Relaxed structures from a DFT study of an N dangling bond (backed by two Si) near the interface of Si3N4 on Si(001)

They can include metastable forms and reference structures, such as a clean host or a free molecule. Learned potentials proposed many of the starting structures, and made any amorphous part.

A reaction's end (H18N72Si163), relaxed in r2SCAN:
253
Lattice="11.5491 0 0 0 11.5491 0 0.5542 0.4135 28.1478" pbc="T T T"
N 6.89 3.568 0.031
N 11.431 4.994 0.123
N 6.59 10.625 0.096
H 0.12 5.97 0.263
H 5.352 8.127 0.27
N 4.197 0.205 0.547
N 4.043 3.929 0.464
Si 9.748 0.422 0.811
Si 9.782 8.439 0.928
Si 9.933 4.556 0.996
Si 2.492 3.417 1.138
Si 5.647 3.765 1.194
Si 2.582 11.481 1.208
Si 2.695 7.654 1.424
Si 5.697 11.417 1.392
Si 5.027 7.722 1.869
Si 9.989 2.35 2.212
Si 2.079 5.58 2.389
Si 9.811 6.385 2.393
Si 5.925 5.716 2.546
Si 9.671 10.16 2.469
Si 6.024 1.903 2.576
Si 2.15 9.634 2.593
Si 2.287 1.761 2.696
Si 5.761 9.678 2.907
Si 8.067 2.141 3.726
Si 0.219 2.125 3.79
Si 0.17 6.001 3.753
Si 7.919 6.026 3.786
Si 0.102 9.88 3.789
Si 3.95 5.755 3.902
Si 7.867 9.816 3.939
Si 4.164 1.917 4.046
Si 3.865 9.735 4.205
Si 0.193 4.067 5.143
Si 7.949 4.054 5.127
Si 0.181 7.908 5.148
Si 0.177 0.212 5.21
Si 7.909 0.242 5.217
Si 7.865 7.868 5.246
Si 4.071 3.905 5.316
Si 3.956 7.704 5.323
Si 4.023 0.115 5.495
Si 9.837 4.031 6.538
Si 9.816 0.166 6.607
Si 2.081 4.013 6.577
Si 6.042 4.014 6.571
Si 2.028 7.84 6.621
Si 5.941 7.825 6.6
Si 9.822 7.845 6.558
Si 2.029 0.193 6.693
Si 6.03 0.172 6.684
Si 9.813 2.13 7.933
Si 9.822 5.935 7.941
Si 2.056 2.139 7.998
Si 5.989 2.13 7.987
Si 2.068 5.922 7.962
Si 5.976 5.92 7.963
Si 5.979 9.744 7.975
Si 2.078 9.76 7.981
Si 9.813 9.755 7.955
Si 4.021 2.144 9.305
Si 7.914 2.139 9.33
Si 4.018 5.948 9.29
Si 7.895 5.941 9.315
Si 11.721 5.924 9.338
Si 7.89 9.729 9.342
Si 4.028 9.767 9.31
Si 11.696 2.141 9.354
Si 11.724 9.739 9.354
Si 4.024 0.176 10.602
Si 7.893 0.172 10.609
Si 11.721 0.168 10.63
Si 4.005 4.064 10.685
Si 7.883 4.061 10.719
Si 11.721 4.055 10.744
Si 4.021 7.84 10.701
Si 7.876 7.812 10.742
Si 11.733 7.811 10.747
Si 5.954 0.218 11.928
Si 2.108 0.2 11.961
Si 5.918 4.084 12.047
Si 9.802 11.667 11.968
Si 2.115 4.077 12.099
Si 9.801 4.07 12.092
Si 2.123 7.828 12.123
Si 5.921 7.825 12.102
Si 9.801 7.781 12.107
Si 5.883 2.125 13.313
Si 9.807 2.057 13.264
Si 2.075 9.852 13.332
Si 5.977 9.867 13.28
Si 2.147 2.101 13.354
Si 9.797 9.755 13.354
Si 2.142 5.93 13.603
Si 5.882 5.912 13.562
Si 9.804 5.918 13.593
Si 7.855 2.024 14.526
Si 11.726 2.025 14.592
Si 4.046 10.023 14.573
Si 7.863 9.738 14.677
Si 11.707 9.78 14.714
Si 4.026 2.196 14.79
Si 7.812 5.851 14.918
Si 11.763 5.928 14.987
Si 4.026 5.93 15.116
Si 7.849 11.723 15.917
Si 4.118 8.225 15.975
Si 11.637 11.728 16.02
Si 4.01 0.284 16.124
Si 7.872 3.75 16.07
Si 11.717 3.794 16.093
Si 7.766 7.87 16.148
Si 11.834 7.982 16.246
Si 3.995 3.813 16.569
H 9.606 9.794 17.125
Si 9.677 0.685 17.282
Si 9.797 3.16 17.282
Si 9.734 8.306 17.308
Si 2.353 8.688 17.393
Si 6.028 11.71 17.379
Si 1.986 11.794 17.397
Si 5.904 8.54 17.467
Si 6.175 3.237 17.631
Si 1.807 3.314 17.727
N 6.073 10.145 18.179
N 2.102 10.254 18.256
N 6.284 1.568 18.435
N 1.622 1.647 18.477
N 2.767 7.439 18.541
N 5.652 7.39 18.745
H 6.385 6.689 18.82
N 9.809 4.008 18.87
N 6.656 4.353 18.936
N 1.338 4.529 18.934
H 11.576 7.173 18.886
H 6.805 10.109 18.9
N 4.018 5.111 19.431
Si 4.175 6.843 19.405
N 11.117 9.899 19.436
Si 9.915 11.165 19.4
Si 1.346 7.331 19.526
Si 9.807 8.722 19.613
Si 8.231 4.082 19.669
Si 11.333 4.257 19.759
Si 1.23 10.154 19.785
Si 0.774 1.376 20.043
N 8.736 10.088 20.122
N 10.66 0.883 20.217
Si 6.416 1.708 20.191
Si 5.375 4.321 20.177
Si 2.472 4.895 20.258
H 10.039 1.664 20.4
N 1.617 8.733 20.535
N 7.826 2.631 20.605
N 5.101 2.724 20.674
N 0.508 2.933 20.657
N 1.74 6.332 20.804
H 3.971 10.268 20.832
N 1.578 11.542 20.799
N 9.281 7.767 20.981
H 6.114 8.655 21.05
N 8.396 5.055 21.088
N 4.149 7.181 21.181
N 10.952 5.073 21.27
N 5.985 0.581 21.462
Si 2.566 7.726 21.514
H 6.521 5.799 21.615
Si 8.341 9.223 21.6
N 5.778 5.113 21.663
Si 9.597 6.162 21.689
N 6.61 9.235 21.727
N 3.087 4.38 21.813
N 3.974 10.411 21.844
Si 11.25 3.492 22.044
Si 8.304 3.592 21.991
Si 4.883 1.815 22.128
Si 4.28 5.711 22.21
Si 5.684 10.601 22.233
Si 2.643 11.485 22.214
N 3.171 1.584 22.352
N 9.787 2.773 22.373
H 11.576 8.751 22.471
Si 2.498 3.111 22.836
H 11.001 11.575 22.805
N 11.285 7.956 23.03
N 2.384 8.073 23.094
N 0.815 3.039 23.221
N 8.951 9.538 23.23
N 9.279 6.42 23.421
N 8 3.803 23.707
N 8.233 0.934 23.842
N 5.455 2.067 23.78
Si 9.81 8.091 23.846
N 2.084 10.847 23.789
N 10.877 11.52 23.816
Si 9.112 2.407 23.897
N 4.209 5.948 23.917
Si 1.083 7.42 23.918
N 6.007 10.884 23.946
N 1.346 5.779 24.091
H 4.393 7.928 24.212
Si 9.219 11.059 24.191
Si 2.629 9.25 24.287
Si 6.603 0.923 24.423
N 3.076 3.523 24.379
H 0.587 5.269 24.535
Si 8.394 5.323 24.481
N 4.274 8.855 24.615
Si 2.816 5.202 24.748
Si 11.974 2.741 24.847
Si 0.783 11.534 24.771
N 7.033 6.274 24.885
Si 4.47 2.783 25.047
Si 5.484 5.626 25.018
N 10.265 2.523 25.081
Si 5.553 9.771 25.15
N 1.399 8.429 25.302
N 1.288 1.478 25.526
N 10.107 8.416 25.548
N 5.22 4.124 25.799
N 11.943 4.077 25.913
N 8.794 10.819 25.867
N 9.119 4.921 26.024
N 11.883 10.709 26.147
N 6.628 1.088 26.167
N 3.937 1.626 26.237
N 6.971 8.813 26.165
Si 10.294 3.738 26.262
Si 11.677 9.025 26.267
Si 6.77 7.055 26.438
N 2.805 5.341 26.489
Si 8.861 9.215 26.47
N 5.181 6.519 26.559
N 5.055 10.46 26.631
Si 2.324 1.678 26.913
Si 8.047 0.409 27.016
Si 5.098 0.621 26.967
Si 4.433 5.065 27.071
Si 1.425 4.553 27.162
H 10.24 3.265 27.642
Si 6.304 9.747 27.558
Si 8.589 5.168 27.697
N 7.752 6.642 27.729
Si 12.045 11.035 27.829
N 9.057 1.321 27.934
N 2.101 3.151 27.906
N 11.736 9.222 28.045
N 2.071 11.861 27.976
H 7.808 3.023 28.111
H 8.288 7.486 28.086
H 3.091 8.258 28.104
N 8.975 8.908 28.086

A reaction's end (H18N72Si163), relaxed in r2SCAN:
253
Lattice="11.5491 0 0 0 11.5491 0 0.5542 0.4135 28.1478" pbc="T T T"
N 6.863 3.53 0.028
Si 6.565 8.949 0.041
N 11.404 5.027 0.091
N 6.56 10.638 0.121
H 0.111 5.99 0.273
N 4.04 3.935 0.465
N 4.16 0.222 0.572
Si 9.717 0.458 0.797
Si 9.924 4.558 0.977
Si 9.72 8.469 0.97
Si 2.482 3.46 1.145
Si 5.643 3.799 1.214
Si 2.551 11.519 1.236
Si 2.816 7.725 1.326
Si 5.649 11.414 1.411
Si 5.212 7.834 1.544
Si 9.968 2.369 2.217
Si 2.126 5.664 2.343
Si 9.77 6.39 2.374
Si 5.886 5.808 2.508
Si 9.632 10.206 2.483
Si 5.993 1.917 2.577
Si 2.165 9.638 2.575
Si 2.267 1.805 2.704
Si 5.717 9.678 2.929
Si 8.036 2.162 3.725
Si 0.184 6.056 3.7
Si 0.201 2.148 3.789
Si 7.874 6.051 3.771
Si 0.1 9.884 3.767
Si 3.967 5.773 3.887
Si 7.825 9.849 3.953
Si 4.146 1.93 4.055
Si 3.841 9.735 4.22
Si 0.181 4.109 5.11
Si 7.928 4.08 5.117
Si 0.166 7.926 5.142
Si 0.164 0.224 5.195
Si 7.892 0.27 5.226
Si 7.852 7.887 5.242
Si 4.046 3.928 5.301
Si 3.949 7.7 5.319
Si 4.004 0.122 5.494
Si 9.827 4.06 6.517
Si 9.808 0.18 6.602
Si 2.061 4.032 6.563
Si 6.019 4.032 6.561
Si 2.02 7.847 6.614
Si 5.929 7.839 6.6
Si 9.808 7.86 6.554
Si 2.011 0.202 6.689
Si 6.011 0.186 6.686
Si 9.81 2.152 7.917
Si 9.811 5.95 7.937
Si 5.975 2.148 7.981
Si 2.037 2.154 7.986
Si 2.052 5.933 7.96
Si 5.966 5.932 7.96
Si 2.065 9.768 7.976
Si 5.97 9.756 7.975
Si 9.804 9.769 7.952
Si 4.005 2.156 9.295
Si 7.907 2.151 9.318
Si 7.885 5.949 9.313
Si 11.71 5.933 9.338
Si 4.006 5.957 9.287
Si 7.882 9.74 9.341
Si 4.017 9.775 9.306
Si 11.684 2.152 9.35
Si 11.714 9.746 9.353
Si 4.014 0.186 10.595
Si 7.889 0.184 10.604
Si 11.713 0.176 10.627
Si 3.996 4.071 10.681
Si 7.878 4.067 10.716
Si 11.713 4.062 10.744
Si 4.012 7.847 10.699
Si 7.87 7.819 10.741
Si 11.724 7.818 10.748
Si 5.947 0.224 11.922
Si 2.101 0.205 11.958
Si 5.912 4.086 12.044
Si 9.796 11.672 11.967
Si 2.109 4.081 12.098
Si 9.795 4.072 12.093
Si 2.117 7.832 12.122
Si 5.915 7.829 12.101
Si 9.794 7.784 12.109
Si 5.88 2.127 13.313
Si 9.804 2.059 13.267
Si 2.071 9.856 13.331
Si 5.974 9.871 13.278
Si 2.144 2.103 13.354
Si 9.794 9.759 13.355
Si 2.139 5.932 13.603
Si 5.879 5.913 13.561
Si 9.8 5.919 13.595
Si 7.852 2.02 14.529
Si 11.726 2.023 14.594
Si 4.044 10.021 14.574
Si 7.86 9.739 14.678
Si 11.706 9.779 14.715
Si 4.024 2.193 14.791
Si 7.809 5.846 14.921
Si 11.761 5.926 14.989
Si 4.025 5.927 15.116
Si 7.849 11.72 15.924
Si 4.12 8.222 15.976
Si 11.641 11.726 16.023
Si 4.013 0.28 16.127
Si 7.869 3.742 16.076
Si 11.72 3.791 16.097
Si 7.77 7.867 16.148
Si 11.839 7.979 16.248
Si 3.998 3.806 16.573
H 9.611 9.789 17.134
Si 9.682 0.679 17.286
Si 9.8 3.154 17.282
Si 9.74 8.3 17.309
Si 2.358 8.68 17.4
Si 6.029 11.701 17.389
Si 1.992 11.788 17.401
Si 5.908 8.531 17.468
Si 6.176 3.219 17.642
Si 1.812 3.31 17.732
N 6.074 10.134 18.184
N 2.111 10.248 18.262
N 1.63 1.641 18.482
N 6.284 1.551 18.454
N 2.773 7.435 18.553
N 5.66 7.378 18.745
H 6.386 6.668 18.807
N 9.813 3.999 18.871
N 6.657 4.337 18.943
N 1.345 4.528 18.94
H 11.586 7.181 18.907
H 6.808 10.098 18.903
N 4.026 5.101 19.437
Si 4.183 6.834 19.411
N 11.132 9.89 19.443
Si 9.928 11.155 19.404
Si 1.357 7.333 19.546
Si 9.823 8.713 19.615
Si 8.235 4.068 19.668
Si 11.339 4.249 19.757
Si 1.246 10.149 19.795
Si 0.787 1.367 20.051
N 8.749 10.077 20.124
N 10.673 0.87 20.228
Si 6.425 1.685 20.214
Si 5.379 4.303 20.187
Si 2.479 4.894 20.265
H 10.053 1.653 20.405
N 7.835 2.618 20.61
N 1.635 8.733 20.555
N 5.115 2.705 20.698
N 0.512 2.926 20.655
N 1.752 6.332 20.822
N 1.595 11.536 20.81
H 4.01 10.253 20.87
N 9.302 7.759 20.986
H 6.134 8.663 21.037
N 8.401 5.047 21.084
N 4.164 7.174 21.187
N 10.96 5.067 21.268
N 6.001 0.56 21.502
Si 2.586 7.726 21.534
H 6.527 5.794 21.605
Si 8.355 9.214 21.601
N 5.79 5.103 21.666
Si 9.603 6.149 21.681
N 6.628 9.216 21.737
N 3.1 4.374 21.813
N 3.996 10.395 21.882
Si 11.257 3.486 22.043
Si 8.308 3.586 21.991
Si 4.894 1.795 22.153
Si 4.294 5.704 22.213
Si 2.661 11.473 22.23
Si 5.708 10.571 22.289
N 3.18 1.575 22.361
N 9.793 2.774 22.378
H 11.601 8.765 22.489
Si 2.513 3.106 22.834
H 11.033 11.565 22.799
N 11.315 7.97 23.05
N 2.419 8.078 23.119
N 0.829 3.039 23.215
N 8.972 9.537 23.231
N 9.296 6.414 23.417
N 7.999 3.805 23.704
N 5.449 2.032 23.812
Si 9.825 8.081 23.831
N 2.107 10.837 23.807
N 10.9 11.52 23.809
N 8.23 0.941 23.854
Si 9.113 2.411 23.9
N 4.225 5.945 23.917
Si 1.112 7.429 23.935
N 6.059 10.821 24
N 1.364 5.786 24.09
H 4.444 7.92 24.24
Si 9.236 11.078 24.177
Si 2.677 9.246 24.32
Si 6.595 0.88 24.441
N 3.088 3.526 24.374
H 0.6 5.271 24.52
Si 8.396 5.323 24.476
Si 2.831 5.2 24.745
N 4.311 8.82 24.693
Si 11.991 2.741 24.838
Si 0.807 11.537 24.773
N 7.048 6.298 24.884
Si 5.501 5.637 25.019
N 10.284 2.507 25.07
Si 4.474 2.793 25.067
N 1.413 8.431 25.33
Si 5.566 9.768 25.285
N 1.3 1.484 25.531
N 10.104 8.393 25.555
N 5.245 4.135 25.791
N 11.951 4.082 25.9
N 8.817 10.835 25.854
N 9.118 4.881 26.009
N 11.895 10.712 26.146
N 6.584 1.006 26.185
Si 10.311 3.719 26.248
N 3.932 1.728 26.312
N 6.99 8.837 26.28
Si 11.67 9.034 26.264
Si 6.775 7.073 26.443
Si 8.826 9.223 26.354
N 2.818 5.336 26.486
N 4.756 10.577 26.52
N 5.199 6.516 26.57
Si 2.313 1.715 26.938
Si 5.043 0.632 26.998
H 4.044 10.035 26.992
Si 8.008 11.936 27.029
Si 4.447 5.06 27.071
Si 1.42 4.574 27.158
H 10.266 3.254 27.632
Si 8.588 5.081 27.679
N 7.797 6.582 27.688
Si 12.003 11.075 27.825
N 9.04 1.327 27.898
N 2.061 3.18 27.936
H 2.988 8.323 28.043
N 11.608 9.247 28.03
N 2.043 11.882 27.993
H 7.756 2.976 28.121
H 8.39 7.311 28.074
N 8.847 9.001 28.064

A reaction's end (H18N72Si163), relaxed in r2SCAN:
253
Lattice="11.5491 0 0 0 11.5491 0 0.5542 0.4135 28.1478" pbc="T T T"
N 6.861 3.529 0.02
N 11.414 5.007 0.1
N 6.608 10.665 0.127
H 0.029 6.005 0.167
N 4.032 3.94 0.471
N 4.174 0.257 0.563
Si 9.726 0.462 0.774
Si 9.925 4.541 0.973
Si 9.736 8.481 0.96
Si 2.483 3.413 1.123
H 4.02 7.821 1.089
Si 5.636 3.772 1.196
Si 2.577 11.508 1.193
Si 2.372 7.684 1.317
Si 5.657 11.434 1.376
Si 5.525 7.841 1.625
Si 9.972 2.361 2.212
Si 2.06 5.586 2.354
Si 9.762 6.383 2.364
Si 5.884 5.745 2.537
Si 9.628 10.216 2.475
Si 5.999 1.911 2.576
Si 2.12 9.671 2.575
Si 2.27 1.774 2.698
Si 5.724 9.738 2.949
Si 8.041 2.164 3.721
Si 0.143 6.038 3.73
Si 0.203 2.142 3.784
Si 7.883 6.046 3.787
Si 11.619 9.894 3.787
Si 3.934 5.791 3.873
Si 4.145 1.929 4.045
Si 7.839 9.857 3.967
Si 3.822 9.715 4.206
Si 0.167 4.091 5.126
Si 7.926 4.071 5.125
Si 0.158 7.926 5.147
Si 0.154 0.232 5.207
Si 7.891 0.28 5.233
Si 7.844 7.889 5.247
Si 4.031 3.931 5.285
Si 3.938 7.698 5.323
Si 3.99 0.117 5.479
Si 9.817 4.054 6.532
Si 9.801 0.184 6.613
Si 2.056 4.031 6.564
Si 6.004 4.035 6.553
Si 2.01 7.847 6.619
Si 5.922 7.837 6.602
Si 9.801 7.86 6.561
Si 2.007 0.201 6.691
Si 5.998 0.181 6.677
Si 9.8 2.15 7.931
Si 9.805 5.949 7.943
Si 5.96 2.146 7.972
Si 2.034 2.153 7.988
Si 2.047 5.93 7.962
Si 5.958 5.929 7.96
Si 2.06 9.768 7.979
Si 5.962 9.756 7.976
Si 9.797 9.77 7.958
Si 7.891 2.15 9.317
Si 4 2.155 9.298
Si 7.878 5.948 9.315
Si 11.705 5.933 9.342
Si 4.001 5.957 9.289
Si 7.874 9.739 9.343
Si 4.011 9.774 9.309
Si 11.681 2.152 9.354
Si 11.709 9.746 9.356
Si 4.009 0.186 10.598
Si 7.879 0.184 10.604
Si 11.71 0.176 10.629
Si 3.991 4.071 10.684
Si 7.87 4.066 10.717
Si 11.711 4.062 10.747
Si 4.008 7.846 10.702
Si 7.864 7.819 10.743
Si 11.721 7.818 10.751
Si 5.941 0.223 11.925
Si 2.097 0.205 11.96
Si 5.907 4.086 12.046
Si 9.79 11.673 11.966
Si 2.106 4.081 12.102
Si 9.789 4.072 12.092
Si 2.113 7.832 12.125
Si 5.911 7.829 12.104
Si 9.79 7.784 12.11
Si 5.877 2.127 13.315
Si 9.802 2.059 13.267
Si 2.068 9.856 13.333
Si 5.97 9.87 13.28
Si 2.142 2.103 13.355
Si 9.79 9.759 13.355
Si 2.137 5.933 13.606
Si 5.876 5.913 13.564
Si 9.798 5.918 13.595
Si 7.85 2.02 14.528
Si 11.723 2.023 14.594
Si 4.042 10.022 14.575
Si 7.858 9.739 14.678
Si 11.702 9.779 14.716
Si 4.022 2.194 14.793
Si 7.807 5.846 14.922
Si 11.759 5.926 14.99
Si 4.023 5.927 15.12
Si 7.85 11.72 15.923
Si 4.12 8.222 15.977
Si 11.64 11.726 16.023
Si 4.013 0.281 16.128
Si 7.871 3.742 16.075
Si 11.722 3.791 16.097
Si 7.771 7.867 16.148
Si 11.838 7.98 16.248
Si 4 3.806 16.576
H 9.609 9.79 17.125
Si 9.682 0.68 17.288
Si 9.801 3.155 17.281
Si 9.741 8.303 17.311
Si 2.36 8.68 17.401
Si 6.031 11.703 17.389
Si 1.992 11.787 17.401
Si 5.909 8.531 17.468
Si 6.18 3.219 17.642
Si 1.815 3.309 17.733
N 6.077 10.134 18.181
N 2.113 10.248 18.259
N 6.29 1.553 18.45
N 1.632 1.64 18.48
N 2.776 7.433 18.549
N 5.661 7.376 18.74
H 6.389 6.67 18.807
N 9.816 4.001 18.866
N 6.661 4.339 18.937
N 1.349 4.528 18.936
H 11.591 7.177 18.902
H 6.804 10.098 18.907
N 4.028 5.099 19.431
Si 4.186 6.832 19.41
N 11.136 9.892 19.439
Si 9.931 11.156 19.406
Si 1.361 7.33 19.545
Si 9.827 8.715 19.616
Si 8.238 4.071 19.667
Si 11.343 4.25 19.754
Si 1.25 10.149 19.796
Si 0.791 1.366 20.053
N 8.753 10.077 20.123
N 10.676 0.872 20.226
Si 6.428 1.687 20.214
Si 5.382 4.302 20.183
Si 2.483 4.891 20.266
H 10.056 1.653 20.412
N 1.638 8.731 20.549
N 7.837 2.623 20.607
N 5.116 2.706 20.691
N 0.515 2.927 20.651
N 1.759 6.331 20.82
N 1.599 11.535 20.809
H 4.032 10.294 20.851
N 9.308 7.76 20.984
H 6.141 8.676 21.028
N 8.406 5.052 21.08
N 4.169 7.17 21.184
N 10.966 5.07 21.263
N 6.005 0.562 21.493
Si 2.593 7.729 21.532
H 6.528 5.801 21.593
Si 8.357 9.215 21.603
N 5.797 5.103 21.657
Si 9.61 6.151 21.679
N 6.633 9.218 21.737
N 3.106 4.369 21.812
N 4.005 10.398 21.867
Si 11.263 3.489 22.04
Si 8.31 3.592 21.99
Si 4.901 1.796 22.153
Si 4.3 5.697 22.213
Si 2.67 11.466 22.234
Si 5.716 10.577 22.299
N 3.185 1.571 22.361
N 9.797 2.782 22.374
H 11.62 8.759 22.481
Si 2.522 3.101 22.839
H 11.048 11.562 22.792
N 11.331 7.968 23.044
N 2.427 8.085 23.114
N 0.835 3.039 23.209
N 8.986 9.536 23.227
N 9.304 6.417 23.415
N 8.007 3.812 23.703
N 8.24 0.945 23.838
N 5.463 2.048 23.803
Si 9.843 8.082 23.823
N 2.113 10.825 23.805
N 10.909 11.522 23.802
Si 9.117 2.414 23.895
N 4.235 5.931 23.912
Si 1.129 7.429 23.931
H 4.578 8.081 23.961
N 6.065 10.836 23.994
N 1.378 5.785 24.081
Si 9.243 11.085 24.165
Si 2.712 9.236 24.335
Si 6.604 0.885 24.44
N 3.091 3.519 24.382
H 0.609 5.268 24.496
Si 8.4 5.329 24.476
N 4.354 8.821 24.612
Si 2.842 5.197 24.741
Si 11.995 2.736 24.83
Si 0.816 11.527 24.765
N 7.056 6.303 24.894
Si 5.502 5.654 25.025
N 10.287 2.513 25.067
Si 4.487 2.787 25.071
N 1.44 8.419 25.335
Si 5.493 9.834 25.322
N 1.298 1.476 25.524
N 10.136 8.389 25.547
N 5.243 4.145 25.795
N 8.839 10.844 25.844
N 11.961 4.082 25.889
N 9.126 4.889 26.013
N 11.9 10.705 26.144
N 6.607 1.049 26.177
Si 10.321 3.726 26.242
N 3.944 1.7 26.294
N 7.04 8.832 26.301
Si 11.698 9.027 26.259
Si 8.86 9.227 26.332
N 2.821 5.344 26.487
Si 6.79 7.083 26.45
N 5.213 6.523 26.591
N 4.75 10.497 26.604
Si 2.333 1.7 26.909
Si 8.019 0.418 27
Si 5.033 0.531 26.951
Si 1.429 4.567 27.146
Si 4.45 5.067 27.069
H 10.288 3.274 27.631
Si 8.588 5.082 27.678
N 7.803 6.584 27.713
Si 12.022 11.077 27.815
N 9.062 1.35 27.877
N 2.07 3.171 27.918
H 8.431 7.316 28.041
H 2.753 8.25 28
N 8.892 9.018 28.045
N 11.651 9.235 28.042
N 2.035 11.9 27.994
H 7.75 2.974 28.092
Si 7.154 9.402 28.1
